Relaxed point defects in ErMgPd (P-62m)

Each is one defect in a periodic cell, named by the atoms that it adds and removes. Nearby atoms may have rearranged, and its site needn't be the most stable one. Unless it was free, the lattice is the bulk crystal's, which may come from another functional.

One interstitial H atom (Er6HMg6Pd6), relaxed in r2SCAN with the lattice free:
19
Lattice="3.6613 6.3416 0 3.6613 -6.3416 0 0 0 -8.1934" pbc="T T T"
Mg 4.545 -4.792 -6.171
Pd 3.654 -2.118 -6.172
Mg 5.524 -0.01 -6.171
Mg 4.554 4.789 -6.171
Pd 3.654 2.11 -6.098
Er 2.2 -3.724 -4.111
Er 5.772 -2.575 -4.111
Er 2.991 -0.056 -4.111
Pd 7.316 -0.004 -4.111
H 3.654 2.11 -4.111
Mg 4.545 -4.792 -2.052
Pd 3.654 -2.118 -2.05
Mg 5.524 -0.01 -2.052
Pd 3.654 2.11 -2.125
Mg 4.555 4.789 -2.052
Er 3.016 0.039 -0.015
Pd 7.316 -0.004 -0.015
Er 5.767 2.592 -0.015
Er 2.18 3.698 -0.015
